Relaxed crystal structures

WOs9 (P63/mmc), relaxed in r2SCAN:
{"group": "P6_3/mmc", "cell": {"a": 5.496, "c": 21.69}, "sites": [["W", "4f", "1/3", "2/3", 0.6507], ["Os", "12k", 0.8311, 0.6622, 0.6493], ["Os", "2c", "1/3", "2/3", 0.25], ["Os", "6h", 0.8359, 0.6718, 0.25], ["Os", "4f", "1/3", "2/3", 0.0497], ["Os", "12k", 0.8332, 0.6664, 0.0499]]}

WReC2 (P63/mmc), relaxed in r2SCAN:
{"group": "P6_3/mmc", "cell": {"a": 2.89, "c": 11.28}, "sites": [["Re", "2a", 0, 0, 0], ["W", "2b", 0, 0, 0.25], ["C", "4f", "1/3", "2/3", 0.1252]]}

WRe2Os2C2 (P63/mmc), relaxed in r2SCAN:
{"group": "P6_3/mmc", "cell": {"a": 2.832, "c": 24.089}, "sites": [["W", "2c", "1/3", "2/3", 0.25], ["Re", "4f", "1/3", "2/3", 0.1329], ["Os", "4f", "1/3", "2/3", 0.5457], ["C", "4f", "1/3", "2/3", 0.6897]]}

W2Re10C7 (P63/mmc), relaxed in r2SCAN:
{"group": "P6_3/mmc", "cell": {"a": 2.858, "c": 60.625}, "sites": [["W", "4f", "1/3", "2/3", 0.2264], ["Re", "4f", "1/3", "2/3", 0.1799], ["Re", "4f", "1/3", "2/3", 0.6447], ["Re", "4f", "1/3", "2/3", 0.5987], ["Re", "4f", "1/3", "2/3", 0.0635], ["Re", "4f", "1/3", "2/3", 0.0175], ["C", "2d", "1/3", "2/3", 0.75], ["C", "4f", "1/3", "2/3", 0.7025], ["C", "4f", "1/3", "2/3", 0.1216], ["C", "4f", "1/3", "2/3", 0.5406]]}

W2Re10C7 (P-6m2), relaxed in r2SCAN:
{"group": "P-6m2", "cell": {"a": 2.859, "c": 60.595}, "sites": [["W", "2h", "1/3", "2/3", 0.0235], ["W", "2h", "1/3", "2/3", 0.0707], ["Re", "2h", "1/3", "2/3", 0.1172], ["Re", "2i", "2/3", "1/3", 0.1525], ["Re", "2i", "2/3", "1/3", 0.1986], ["Re", "2h", "1/3", "2/3", 0.2338], ["Re", "2h", "1/3", "2/3", 0.2797], ["Re", "2i", "2/3", "1/3", 0.3148], ["Re", "2i", "2/3", "1/3", 0.3608], ["Re", "2h", "1/3", "2/3", 0.3959], ["Re", "2h", "1/3", "2/3", 0.4419], ["Re", "2i", "2/3", "1/3", 0.477], ["C", "1e", "2/3", "1/3", 0], ["C", "2i", "2/3", "1/3", 0.0473], ["C", "2i", "2/3", "1/3", 0.0948], ["C", "2h", "1/3", "2/3", 0.1756], ["C", "2i", "2/3", "1/3", 0.2567], ["C", "2h", "1/3", "2/3", 0.3378], ["C", "2i", "2/3", "1/3", 0.4189], ["C", "1d", "1/3", "2/3", 0.5]]}

W2Re10C7 (R-3m), relaxed in r2SCAN:
{"group": "R-3m", "cell": {"a": 2.862, "c": 90.58}, "sites": [["W", "6c", 0, 0, 0.682], ["Re", "6c", 0, 0, 0.713], ["Re", "6c", 0, 0, 0.0699], ["Re", "6c", 0, 0, 0.1006], ["Re", "6c", 0, 0, 0.7909], ["Re", "6c", 0, 0, 0.8217], ["C", "3a", 0, 0, 0], ["C", "6c", 0, 0, 0.0313], ["C", "6c", 0, 0, 0.752], ["C", "6c", 0, 0, 0.1395]]}
